Relaxed structures from a DFT study of interstitial H in amorphous In-Ga oxide (In:Ga = 1:1)

They can include metastable forms and reference structures, such as a clean host or a free molecule. Learned potentials proposed many of the starting structures, and made any amorphous part.

A periodic cell (Ga36HIn36O108, charge -1), relaxed in r2SCAN:
181
Lattice="13.2056 0 0 0 13.2056 0 0 0 13.2056" pbc="T T T"
Ga 1.877 6.433 0.122
In 10.648 4.571 0.448
In 1.039 3.242 0.541
O 7.248 3.279 0.644
O 6.445 8.396 0.63
Ga 12.553 8.798 0.552
O 4.53 3.171 0.826
O 9.116 6.201 0.901
Ga 5.939 4.531 1.018
O 2.907 7.675 0.981
Ga 2.418 9.428 0.989
In 6.665 12.671 1.079
O 11.815 11.057 1.295
O 1.64 5.098 1.373
O 1.709 11.926 1.433
O 4.592 0.054 1.538
O 9.887 2.785 1.501
O 0.691 9.475 1.644
In 11.353 1.383 1.772
O 2.196 1.836 1.825
Ga 7.533 9.306 1.832
O 5.082 5.928 1.859
O 9.337 9.013 1.891
O 7.788 11.134 1.865
Ga 4.03 1.808 1.992
In 4.799 8.005 1.987
Ga 10.178 7.203 2.092
O 11.791 8.137 2.069
O 11.281 5.477 2.177
O 3.745 9.917 2.164
O 12.974 2.724 2.284
Ga 0.139 11.521 2.33
In 9.853 11.041 2.351
In 8.045 2.609 2.472
O 10.151 13.099 2.643
O 7.025 0.829 2.707
In 3.621 11.861 2.757
O 12.918 0.08 2.926
O 6.73 4.383 2.956
Ga 0.911 1.513 3.127
O 6.399 8.862 3.22
In 2.179 5.639 3.37
Ga 12.989 8.678 3.38
In 11.966 4.16 3.586
Ga 5.236 5.564 3.679
O 9.381 6.972 3.718
O 3.84 7.051 3.72
O 4.492 1.783 3.81
O 0.053 10.551 3.935
O 3.821 4.419 4.043
O 0.985 7.422 3.966
In 8.277 5.289 4.069
Ga 5.955 0.648 4.191
O 2.239 12.437 4.235
O 8.87 3.312 4.271
O 11.461 2.189 4.396
O 0.672 4.604 4.396
O 5.057 12.214 4.389
O 10.413 11.012 4.548
In 11.168 13.157 4.472
O 1.56 1.918 4.784
O 6.518 6.524 4.753
Ga 6.803 8.404 4.935
O 11.79 8.48 4.881
O 11.442 5.408 5.196
In 2.867 8.125 5.202
Ga 4.307 3.118 5.274
O 7.623 11.699 5.251
Ga 2.677 0.613 5.445
Ga 9.943 2.407 5.429
Ga 9.922 7.47 5.428
O 8.554 8.841 5.526
Ga 1.076 11.617 5.481
Ga 11.929 10.248 5.593
O 9.604 0.617 5.72
O 6.776 1.215 5.726
In 13.082 6.636 5.744
Ga 5.884 11.216 5.747
O 5.935 3.809 5.843
O 12.574 12.466 5.807
Ga 9.062 10.598 5.878
O 8.827 5.816 6.03
O 5.718 9.404 6.039
In 0.976 3.541 6.143
O 2.075 6.26 6.09
O 3.963 1.489 6.366
Ga 8.015 0.024 6.466
O 0.398 10.281 6.54
O 3.075 3.776 6.763
In 6.819 5.679 6.792
H 4.009 10.029 6.77
O 1.877 12.841 6.812
O 3.255 10.644 6.85
O 10.866 7.25 6.98
Ga 6.742 2.675 7.128
O 10.12 3.049 7.108
In 10.589 5.082 7.128
O 4.885 6.465 7.107
O 10.704 10.238 7.067
Ga 3.304 5.601 7.29
O 0.097 2.154 7.403
O 12.983 4.869 7.53
O 0.253 7.782 7.52
O 8.65 11.678 7.494
O 5.688 11.972 7.471
In 13.055 0.151 7.71
In 1.813 9.189 7.683
O 7.822 1.248 8.027
Ga 3.563 2.318 8.083
O 7.442 4.188 8.094
O 7.396 7.272 8.097
In 3.609 12.146 8.235
O 11.028 0.027 8.382
O 5.341 2.689 8.419
In 11.556 8.575 8.427
Ga 10.313 11.534 8.542
In 5.453 7.926 8.629
In 9.769 1.749 8.77
O 3.477 8.515 8.79
In 7.055 11.218 8.932
O 2.672 5.655 9.005
O 10.074 5.696 9.016
In 0.678 6.26 8.953
O 3.735 0.729 9.232
In 13.049 3.295 9.156
O 2.21 2.854 9.266
Ga 8.744 6.983 9.282
O 0.943 12.558 9.325
O 9.768 8.472 9.539
O 11.641 10.547 9.567
O 1.264 9.763 9.682
In 6.06 1.307 9.79
O 10.964 3.253 9.761
O 6.311 9.521 9.77
O 12.582 7.499 9.942
In 6.446 4.566 9.967
O 5.469 6.365 10.03
O 9.008 11.308 9.987
Ga 0.116 11.108 10.108
O 3.991 11.255 10.109
O 13.051 1.611 10.415
O 6.792 12.682 10.429
In 1.837 1.091 10.478
O 7.292 2.795 10.547
Ga 2.519 4.407 10.515
O 0.618 4.763 10.456
Ga 10.017 4.78 10.615
In 3.115 9.426 10.644
O 9.601 0.995 10.817
O 8.254 5.818 10.759
O 4.425 3.997 10.883
In 9.865 9.684 11.215
Ga 8.704 12.646 11.354
In 11.416 2.063 11.608
Ga 4.61 6.407 11.646
Ga 12.141 7.131 11.621
In 4.603 12.498 11.638
O 5.124 1.293 11.765
O 4.484 8.289 11.772
O 10.97 5.804 11.873
O 2.843 5.869 11.871
O 8.168 8.716 11.913
In 6.22 9.48 11.921
O 2.286 2.85 12.043
O 9.725 3.548 12.03
O 13.152 11.526 11.963
O 2.585 13.116 12.013
Ga 4.158 2.777 12.236
In 8.139 2.273 12.315
O 11.447 8.784 12.309
O 9.923 11.481 12.374
O 2.422 10.201 12.53
O 6.047 5.612 12.617
In 7.825 6.798 12.647
Ga 1.604 11.839 12.797
O 7.969 0.289 12.888
O 0.304 7.329 12.893
O 5.743 11.298 12.859
Ga 11.582 11.994 12.889
O 12.334 3.371 12.977
O 11.739 0.575 13.106

A periodic cell (Ga36HIn36O108, charge -1), relaxed in HSE06:
181
Lattice="13.2056 0 0 0 13.2056 0 0 0 13.2056" pbc="T T T"
Ga 1.89 6.438 0.129
In 10.657 4.566 0.437
In 1.038 3.257 0.543
Ga 12.552 8.744 0.547
O 6.429 8.432 0.626
O 7.256 3.321 0.651
O 4.551 3.159 0.817
O 9.141 6.231 0.866
Ga 5.931 4.548 1.015
O 2.922 7.7 0.953
Ga 2.407 9.445 0.992
In 6.68 12.684 1.068
O 11.796 11.073 1.306
O 9.845 2.735 1.424
O 1.65 5.107 1.382
O 1.688 11.894 1.429
O 4.595 0.053 1.551
O 0.674 9.443 1.63
In 11.338 1.382 1.765
O 2.197 1.86 1.837
Ga 7.525 9.318 1.831
O 5.094 5.942 1.87
O 9.324 9.019 1.936
O 7.792 11.144 1.852
Ga 4.032 1.811 1.994
In 4.79 8.014 1.987
Ga 10.16 7.195 2.108
O 11.784 8.101 2.066
O 11.233 5.429 2.192
O 3.735 9.928 2.165
O 12.956 2.715 2.264
Ga 0.118 11.532 2.333
In 9.847 11.042 2.372
In 8.038 2.633 2.467
O 10.172 13.089 2.65
O 7.031 0.849 2.69
In 3.632 11.861 2.768
O 12.925 0.087 2.929
O 6.734 4.402 2.974
Ga 0.9 1.531 3.124
O 6.401 8.836 3.21
In 2.177 5.623 3.391
Ga 12.985 8.669 3.37
In 11.983 4.157 3.592
Ga 5.235 5.576 3.685
O 9.383 6.939 3.739
O 3.819 7.051 3.712
O 4.524 1.808 3.798
O 0.049 10.54 3.917
O 0.965 7.401 3.974
O 3.833 4.434 4.078
In 8.259 5.282 4.109
Ga 5.967 0.657 4.18
O 8.893 3.323 4.242
O 2.257 12.418 4.243
O 11.453 2.193 4.374
O 0.694 4.54 4.363
O 5.085 12.216 4.368
O 10.413 11.009 4.546
In 11.177 13.161 4.467
O 1.538 1.906 4.787
O 6.505 6.523 4.782
Ga 6.792 8.404 4.932
O 11.789 8.48 4.874
O 11.49 5.39 5.216
In 2.862 8.084 5.229
Ga 4.324 3.11 5.284
O 7.641 11.698 5.253
Ga 9.947 2.413 5.414
Ga 9.894 7.468 5.445
Ga 2.64 0.608 5.457
O 8.544 8.839 5.529
Ga 1.076 11.604 5.475
Ga 11.929 10.242 5.584
O 9.615 0.626 5.697
O 6.777 1.196 5.73
Ga 5.902 11.228 5.734
In 13.068 6.675 5.75
O 12.569 12.45 5.793
O 5.949 3.789 5.877
Ga 9.069 10.596 5.876
O 5.708 9.425 6
In 0.993 3.563 6.149
O 8.819 5.808 6.055
O 2.049 6.2 6.084
O 3.939 1.484 6.346
Ga 8.039 0.032 6.459
O 0.4 10.261 6.515
H 3.998 10.036 6.732
O 3.087 3.762 6.782
In 6.804 5.673 6.825
O 1.851 12.821 6.805
O 3.255 10.653 6.852
O 10.874 7.249 6.973
O 10.127 3.057 7.089
In 10.612 5.078 7.126
O 4.876 6.46 7.134
O 10.701 10.23 7.056
Ga 6.741 2.656 7.163
Ga 3.298 5.588 7.294
O 0.138 2.16 7.412
O 12.984 4.858 7.55
O 0.258 7.782 7.524
O 8.658 11.684 7.487
O 5.709 11.951 7.47
In 13.058 0.159 7.678
In 1.819 9.191 7.677
O 7.877 1.273 8.009
Ga 3.555 2.285 8.087
O 7.37 4.193 8.149
O 7.379 7.271 8.114
In 3.664 12.121 8.229
O 11.038 0.022 8.354
O 5.345 2.566 8.427
In 11.551 8.566 8.43
Ga 10.323 11.53 8.529
In 5.443 7.922 8.66
In 9.814 1.745 8.753
O 3.484 8.544 8.797
In 0.678 6.253 8.943
In 7.082 11.222 8.93
O 2.667 5.672 9.004
O 10.043 5.676 8.997
O 3.634 0.692 9.201
In 13.071 3.298 9.163
O 2.231 2.864 9.287
Ga 8.737 6.977 9.284
O 0.865 12.579 9.328
O 11.642 10.526 9.541
O 9.781 8.446 9.559
O 10.982 3.253 9.748
O 1.276 9.791 9.667
O 6.321 9.539 9.765
In 6.102 1.317 9.856
O 12.591 7.495 9.928
In 6.461 4.588 10.036
O 9.033 11.3 9.971
O 5.475 6.374 10.054
Ga 0.097 11.109 10.097
O 4.004 11.267 10.121
O 13.065 1.645 10.437
O 0.632 4.771 10.444
O 6.856 12.699 10.402
In 1.823 1.074 10.45
Ga 2.528 4.415 10.513
O 7.263 2.815 10.641
Ga 10.04 4.781 10.603
In 3.109 9.45 10.638
O 9.627 1.004 10.802
O 8.266 5.835 10.775
O 4.433 3.998 10.886
In 9.861 9.68 11.214
Ga 8.716 12.664 11.328
In 11.43 2.068 11.61
Ga 12.147 7.127 11.603
O 5.057 1.271 11.736
Ga 4.609 6.445 11.659
O 4.489 8.323 11.747
In 4.533 12.494 11.675
O 10.996 5.789 11.858
O 2.859 5.877 11.881
O 8.158 8.739 11.921
In 6.217 9.507 11.913
O 9.749 3.555 12.012
O 13.124 11.515 11.957
O 2.532 13.11 12.009
O 2.283 2.871 12.064
Ga 4.144 2.784 12.232
O 11.45 8.771 12.303
O 9.92 11.485 12.348
In 8.19 2.292 12.369
O 2.416 10.211 12.528
O 6.047 5.655 12.631
In 7.829 6.824 12.645
O 5.747 11.33 12.837
Ga 1.562 11.828 12.796
O 7.961 0.306 12.866
O 0.305 7.304 12.883
Ga 11.566 11.994 12.896
O 12.339 3.375 12.979
O 11.722 0.575 13.106

A periodic cell (Ga36HIn36O108, charge -1), relaxed in r2SCAN:
181
Lattice="13.2056 0 0 0 13.2056 0 0 0 13.2056" pbc="T T T"
Ga 1.86 6.43 0.145
In 10.579 4.607 0.528
Ga 12.554 8.666 0.508
In 1.054 3.264 0.626
O 6.486 8.409 0.616
O 7.107 3.158 0.685
O 9.207 6.357 0.842
O 4.481 3.18 0.87
In 6.496 12.731 1.05
Ga 5.93 4.525 1.067
Ga 2.351 9.41 1.129
O 9.673 2.558 1.229
O 2.787 7.615 1.199
O 1.551 5.155 1.443
O 11.727 11.118 1.383
O 1.617 11.798 1.474
O 4.521 0.009 1.643
O 0.578 9.383 1.663
In 11.343 1.472 1.829
O 2.183 1.858 1.772
O 9.318 9.258 1.772
Ga 7.491 9.465 1.756
O 7.712 11.274 1.847
O 5.012 5.935 1.883
O 3.926 9.973 1.86
Ga 3.999 1.769 2.024
Ga 9.973 7.547 2.031
O 11.774 7.853 1.971
In 4.827 8.036 1.958
O 13.03 2.677 2.399
In 9.763 11.27 2.39
Ga 0.054 11.533 2.424
In 7.994 2.56 2.514
O 10.62 4.897 2.581
O 10.064 0.082 2.755
O 6.952 0.809 2.768
O 12.809 0.078 2.948
O 6.915 4.549 2.883
In 3.545 11.699 2.934
Ga 1.044 1.286 3.135
O 6.489 8.898 3.178
In 2.302 5.932 3.332
Ga 12.883 8.675 3.324
In 12.17 4.098 3.708
Ga 5.406 5.604 3.682
O 9.292 7.204 3.679
O 4.526 1.964 3.821
O 3.993 7.27 3.823
O 2.259 13.06 3.795
In 8.764 5.228 3.87
O 0.883 7.446 3.92
O 13.125 10.484 3.93
O 3.868 4.634 4.068
Ga 5.849 0.695 4.234
O 8.684 3.209 4.397
O 2.805 10.224 4.447
In 11.178 0.006 4.543
O 11.423 2.217 4.516
O 10.309 11.084 4.531
O 4.976 12.261 4.486
O 0.83 4.836 4.578
O 6.65 6.524 4.756
Ga 6.997 8.352 4.827
O 11.62 8.563 4.778
O 1.348 1.941 4.861
O 11.499 5.441 5.167
Ga 4.198 3.252 5.274
O 7.556 11.664 5.315
Ga 2.516 0.599 5.433
Ga 10.062 7.536 5.387
In 3.666 8.515 5.444
Ga 9.879 2.408 5.5
Ga 11.951 10.391 5.529
In 13.165 6.689 5.648
O 8.603 8.841 5.653
Ga 5.81 11.156 5.714
O 9.56 0.619 5.801
O 6.644 1.169 5.839
O 5.655 9.292 5.798
Ga 1.709 10.807 5.777
O 5.854 3.838 5.897
Ga 9.056 10.631 5.896
O 12.421 12.28 5.889
O 9.004 5.875 5.961
In 0.972 3.477 6.195
O 3.724 1.628 6.345
O 2.244 7.082 6.357
Ga 7.968 0.036 6.497
O 0.296 9.882 6.568
O 2.014 12.471 6.624
O 2.99 4.029 6.663
In 6.92 5.665 6.689
O 11.263 7.27 6.925
O 4.917 6.648 7.04
Ga 6.64 2.667 7.147
In 10.692 5.098 7.115
O 2.939 9.962 7.108
O 10.656 10.305 7.079
O 10.141 3.081 7.164
Ga 3.32 5.76 7.224
O 0.273 1.986 7.512
O 12.984 4.752 7.535
O 5.487 11.691 7.465
O 8.573 11.702 7.548
In 12.996 13.202 7.627
In 1.484 8.676 7.957
O 7.815 1.275 8.091
Ga 3.536 2.1 8.149
O 7.353 4.19 8.098
O 7.435 7.217 8.056
In 3.458 11.756 8.218
O 10.993 0.063 8.446
In 11.365 8.695 8.418
O 5.286 2.549 8.472
Ga 10.233 11.603 8.576
In 5.544 7.892 8.672
In 9.768 1.79 8.829
In 0.628 6.204 8.882
In 6.985 11.211 8.926
O 2.76 5.665 9.004
O 10.077 5.717 8.985
O 3.489 0.455 9.103
O 3.416 8.097 9.145
In 13.098 3.194 9.192
O 2.292 2.824 9.325
Ga 8.726 6.968 9.299
H 3.214 7.107 9.29
O 0.848 12.439 9.251
O 9.624 8.539 9.517
O 11.537 10.564 9.624
O 11.02 3.263 9.806
O 12.425 7.48 9.773
O 6.292 9.486 9.757
In 6.227 1.365 9.876
O 1.181 9.657 9.859
In 6.506 4.577 10.032
O 5.545 6.385 10.096
O 3.882 11.024 10.133
O 8.927 11.392 10.056
Ga 0.05 11.054 10.166
O 6.508 12.625 10.338
In 1.816 0.95 10.423
O 0.636 4.766 10.388
O 13.09 1.602 10.546
Ga 2.53 4.385 10.553
Ga 10.087 4.822 10.616
O 7.392 2.846 10.667
O 8.294 5.852 10.783
O 9.636 1.034 10.905
In 2.998 9.298 10.867
O 4.471 4.113 10.994
In 9.847 9.727 11.233
Ga 12.144 7.166 11.513
In 4.571 12.473 11.468
Ga 8.812 12.663 11.463
O 4.969 1.315 11.641
In 11.45 2.122 11.701
Ga 4.636 6.319 11.701
O 11.044 5.812 11.887
O 2.819 5.924 11.873
O 4.479 8.218 11.912
O 8.14 8.783 11.902
In 6.161 9.498 11.92
O 9.754 3.645 12.037
O 13.116 11.563 11.983
O 2.554 13.011 11.985
O 2.269 2.958 12.07
Ga 4.133 2.806 12.28
O 11.457 8.793 12.259
O 9.96 11.499 12.426
In 8.279 2.288 12.479
In 7.81 6.866 12.641
O 2.221 10.068 12.625
O 6.104 5.615 12.685
O 7.822 0.273 12.804
O 0.33 7.321 12.768
O 5.68 11.32 12.787
Ga 1.573 11.783 12.851
Ga 11.609 12.031 12.975
O 12.298 3.429 13.137
O 11.743 0.616 13.173

A periodic cell (Ga36HIn36O108, charge -1), relaxed in HSE06:
181
Lattice="13.2056 0 0 0 13.2056 0 0 0 13.2056" pbc="T T T"
Ga 1.886 6.438 0.151
In 10.596 4.601 0.53
Ga 12.564 8.616 0.499
In 1.061 3.304 0.649
O 6.468 8.44 0.609
O 7.166 3.213 0.69
O 9.229 6.37 0.824
O 4.532 3.167 0.862
In 6.498 12.732 1.038
Ga 5.947 4.536 1.066
O 2.829 7.659 1.126
Ga 2.354 9.438 1.108
O 9.686 2.526 1.236
O 11.719 11.132 1.384
O 1.579 5.188 1.473
O 1.598 11.783 1.454
O 4.534 0.025 1.647
O 0.581 9.353 1.642
In 11.354 1.451 1.824
O 2.193 1.908 1.792
O 9.302 9.257 1.802
Ga 7.478 9.478 1.755
O 7.722 11.283 1.826
O 5.062 5.95 1.896
In 4.817 8.044 1.949
O 3.909 9.992 1.885
Ga 4.01 1.784 2.033
Ga 9.962 7.549 2.038
O 11.762 7.859 1.975
O 13.018 2.677 2.402
In 9.766 11.258 2.404
Ga 0.043 11.538 2.415
In 8.006 2.565 2.509
O 10.63 4.873 2.577
O 10.098 0.055 2.761
O 6.954 0.826 2.75
O 12.828 0.083 2.949
O 6.942 4.551 2.908
In 3.547 11.728 2.933
Ga 1.048 1.308 3.136
O 6.486 8.886 3.165
Ga 12.88 8.671 3.313
In 2.285 5.919 3.392
In 12.156 4.073 3.729
Ga 5.428 5.601 3.681
O 9.298 7.173 3.683
O 4.545 1.984 3.825
O 3.95 7.291 3.786
O 2.288 13.11 3.784
In 8.79 5.201 3.877
O 0.864 7.442 3.946
O 13.074 10.471 3.899
O 3.885 4.652 4.08
Ga 5.861 0.71 4.227
O 8.721 3.187 4.377
O 2.762 10.281 4.443
O 11.435 2.198 4.542
O 10.305 11.06 4.537
O 5.002 12.266 4.46
In 11.188 13.202 4.542
O 0.798 4.845 4.602
O 6.608 6.534 4.79
Ga 6.961 8.349 4.824
O 11.628 8.521 4.797
O 1.315 1.956 4.87
O 11.472 5.406 5.184
Ga 4.209 3.272 5.29
O 7.567 11.656 5.328
Ga 2.493 0.63 5.437
Ga 10.014 7.531 5.401
In 3.633 8.575 5.366
Ga 9.884 2.384 5.506
Ga 11.945 10.373 5.525
In 13.07 6.722 5.638
O 8.573 8.836 5.641
Ga 5.818 11.165 5.696
O 9.567 0.597 5.792
O 6.653 1.151 5.843
O 5.615 9.309 5.751
Ga 1.698 10.841 5.805
O 5.871 3.817 5.915
Ga 9.055 10.617 5.902
O 12.414 12.269 5.887
O 8.977 5.847 5.956
In 0.978 3.489 6.216
O 3.692 1.666 6.346
O 2.362 7.158 6.357
Ga 7.98 0.029 6.503
O 2.979 4.077 6.644
O 0.295 9.882 6.551
O 2.006 12.5 6.619
In 6.922 5.651 6.714
O 11.183 7.26 6.935
In 10.662 5.077 7.12
O 4.989 6.574 7.135
O 2.926 10 7.102
O 10.649 10.284 7.082
Ga 6.64 2.647 7.168
O 10.12 3.066 7.167
Ga 3.347 5.791 7.231
O 5.498 11.675 7.448
O 0.299 1.977 7.535
O 12.946 4.703 7.548
In 12.97 0.007 7.611
O 8.568 11.685 7.559
In 1.504 8.661 7.908
O 7.838 1.273 8.093
O 7.322 4.178 8.131
O 7.462 7.21 8.078
Ga 3.533 2.08 8.166
In 3.495 11.744 8.196
O 10.978 0.049 8.437
In 11.347 8.672 8.426
O 5.289 2.482 8.475
Ga 10.223 11.588 8.582
In 5.568 7.871 8.705
In 9.78 1.777 8.834
In 0.616 6.184 8.82
In 6.98 11.219 8.927
O 2.74 5.684 8.996
O 10.071 5.683 8.993
O 3.428 0.425 9.063
O 3.424 8.102 9.132
In 13.1 3.191 9.204
O 0.77 12.435 9.242
Ga 8.738 6.943 9.319
H 3.205 7.124 9.276
O 2.312 2.81 9.354
O 9.643 8.505 9.559
O 11.518 10.541 9.618
O 6.286 9.5 9.749
O 11.023 3.241 9.814
O 12.45 7.471 9.75
O 1.177 9.641 9.818
In 6.239 1.38 9.916
In 6.511 4.58 10.058
O 5.584 6.392 10.133
Ga 0.034 11.021 10.148
O 3.852 11.038 10.123
O 8.914 11.401 10.072
O 6.423 12.629 10.285
In 1.781 0.893 10.362
O 0.638 4.778 10.354
O 13.106 1.624 10.568
Ga 2.526 4.4 10.559
Ga 10.102 4.804 10.628
O 7.385 2.852 10.709
O 8.312 5.842 10.809
In 2.991 9.309 10.838
O 9.659 1.036 10.913
O 4.482 4.12 10.986
In 9.843 9.71 11.247
Ga 12.161 7.146 11.488
In 4.549 12.479 11.453
Ga 8.865 12.666 11.48
O 4.927 1.319 11.624
In 11.469 2.126 11.715
Ga 4.641 6.346 11.709
O 11.07 5.792 11.88
O 2.836 5.937 11.875
O 4.485 8.247 11.866
O 8.129 8.788 11.911
In 6.157 9.514 11.914
O 13.115 11.549 11.964
O 2.53 13.021 11.958
O 2.275 3.051 12.116
O 9.779 3.63 12.053
O 11.47 8.769 12.249
Ga 4.123 2.824 12.275
O 9.986 11.484 12.415
In 8.299 2.288 12.497
In 7.813 6.873 12.644
O 2.235 10.086 12.6
O 6.104 5.647 12.7
O 7.812 0.274 12.773
O 0.331 7.282 12.765
O 5.676 11.341 12.763
Ga 1.567 11.786 12.83
Ga 11.626 12.022 12.972
O 12.312 3.43 13.15
O 11.739 0.607 13.169

A periodic cell (Ga36In36O108), relaxed in r2SCAN:
180
Lattice="13.2056 0 0 0 13.2056 0 0 0 13.2056" pbc="T T T"
Ga 1.866 6.38 0.1
In 10.637 4.69 0.426
Ga 12.594 8.645 0.425
In 1.037 3.228 0.593
O 6.48 8.428 0.586
O 4.493 3.149 0.787
O 7.232 3.492 0.803
Ga 5.777 4.559 0.813
O 9.244 6.41 0.77
O 2.91 7.541 1.074
Ga 2.439 9.335 1.077
In 6.528 12.774 1.053
O 9.686 2.591 1.16
O 1.575 5.121 1.418
O 11.732 11.131 1.352
O 1.627 11.816 1.461
O 4.549 0.033 1.643
O 0.652 9.327 1.587
In 11.323 1.439 1.716
O 2.197 1.861 1.749
Ga 7.49 9.495 1.723
O 9.317 9.279 1.762
O 3.977 9.945 1.837
O 11.783 7.929 1.918
O 7.715 11.306 1.884
Ga 4.006 1.788 2.039
O 5.504 5.911 2.01
Ga 9.984 7.565 2.012
In 4.889 7.963 1.996
O 12.998 2.588 2.361
O 10.867 5.091 2.431
In 9.782 11.292 2.387
Ga 0.07 11.521 2.388
In 8.097 2.653 2.583
O 6.962 0.944 2.726
O 10.119 0.117 2.794
O 12.845 0.057 2.948
In 3.58 11.702 2.887
Ga 1.089 1.257 3.126
O 6.536 8.87 3.157
In 2.32 5.9 3.328
Ga 12.956 8.664 3.251
O 7.288 4.402 3.532
In 12.174 4.025 3.632
O 9.325 7.22 3.686
O 4.499 2.005 3.842
Ga 5.71 5.377 3.78
O 3.839 7.363 3.75
O 2.283 13.028 3.8
O 3.98 4.661 3.943
O 0.925 7.444 3.935
O 13.159 10.448 3.879
In 9.222 5.173 3.971
O 9.563 3.103 4.059
Ga 5.889 0.809 4.214
O 2.846 10.268 4.385
O 0.747 4.856 4.523
O 10.396 11.089 4.504
O 5.01 12.376 4.499
In 11.317 13.192 4.532
O 1.605 2.043 4.744
Ga 7.064 8.393 4.818
O 11.686 8.519 4.76
O 6.447 6.662 4.945
O 11.98 2.257 4.991
O 11.36 5.317 5.117
Ga 4.057 3.365 5.291
In 3.884 8.649 5.342
O 7.657 11.812 5.259
Ga 2.659 0.641 5.392
Ga 10.056 7.632 5.395
In 13.003 6.663 5.516
Ga 12.04 10.347 5.511
Ga 10.228 2.387 5.59
O 8.653 8.919 5.651
Ga 1.784 10.875 5.731
Ga 5.923 11.302 5.692
O 9.729 0.632 5.808
O 6.797 1.33 5.756
O 5.796 9.456 5.751
Ga 9.125 10.716 5.862
O 12.557 12.213 5.858
O 5.717 3.948 5.993
O 9.019 5.965 6.004
In 0.746 3.368 6.08
O 3.759 1.727 6.397
Ga 8.074 0.13 6.465
O 2.762 4.213 6.456
O 0.42 9.854 6.556
O 2.125 12.521 6.606
In 7.014 5.653 6.675
O 4.321 7.085 6.825
O 11.303 7.249 6.899
O 1.348 6.95 7.04
O 3.091 10.047 6.994
O 10.738 10.288 7.033
Ga 6.599 2.697 7.139
O 10 3.128 7.206
In 10.669 5.106 7.165
Ga 3.057 5.839 7.261
O 0.364 1.906 7.519
O 8.651 11.722 7.496
O 5.617 11.814 7.463
O 12.828 4.624 7.553
In 13.042 13.156 7.608
O 7.228 7.234 8.041
In 1.67 8.866 7.997
O 7.824 1.25 8.089
O 7.345 4.183 8.099
Ga 3.573 2.02 8.224
In 3.588 11.785 8.181
O 11.04 0.063 8.421
In 11.324 8.682 8.39
O 5.323 2.502 8.517
In 5.285 7.944 8.619
Ga 10.275 11.608 8.559
In 9.763 1.767 8.839
In 0.622 5.972 8.875
In 7.073 11.187 8.909
O 2.655 5.483 8.999
O 9.95 5.787 8.962
O 3.277 8.201 9.141
O 3.562 0.408 9.178
In 13.062 3.084 9.174
O 0.875 12.407 9.241
O 2.275 2.723 9.325
Ga 8.558 7.022 9.293
O 9.601 8.515 9.489
O 12.63 7.485 9.586
O 11.539 10.531 9.587
O 6.308 9.461 9.688
O 10.986 3.278 9.78
In 6.311 1.33 9.905
O 5.359 6.297 9.89
O 1.107 9.652 9.851
In 6.419 4.553 10.023
O 8.991 11.357 10.003
O 3.957 11.033 10.108
Ga 0.017 11.066 10.161
In 1.775 0.898 10.435
O 0.583 4.615 10.442
O 6.755 12.612 10.42
O 13.023 1.507 10.525
Ga 2.51 4.29 10.531
Ga 10.031 4.862 10.561
O 7.345 2.877 10.749
O 8.179 5.89 10.771
In 2.982 9.326 10.825
O 9.591 1.035 10.874
O 4.429 3.972 10.927
In 9.833 9.727 11.217
Ga 12.227 7.193 11.36
Ga 8.677 12.686 11.405
Ga 4.518 6.405 11.514
In 4.567 12.446 11.487
O 5.047 1.237 11.678
In 11.396 2.125 11.662
O 11.083 5.872 11.737
O 2.793 5.827 11.833
O 4.494 8.248 11.82
O 8.131 8.771 11.862
In 6.168 9.516 11.861
O 2.237 2.837 12.05
O 9.731 3.714 11.999
O 13.096 11.54 11.974
O 2.549 12.972 11.982
O 11.548 8.814 12.122
Ga 4.093 2.692 12.213
O 9.879 11.513 12.405
O 5.949 5.689 12.539
In 8.254 2.386 12.571
O 2.242 10.059 12.601
In 7.745 6.875 12.659
O 0.356 7.289 12.69
O 5.731 11.33 12.78
Ga 1.553 11.753 12.849
O 7.853 0.362 12.861
Ga 11.552 12.009 12.922
O 11.734 0.591 13.099
O 12.29 3.407 13.097
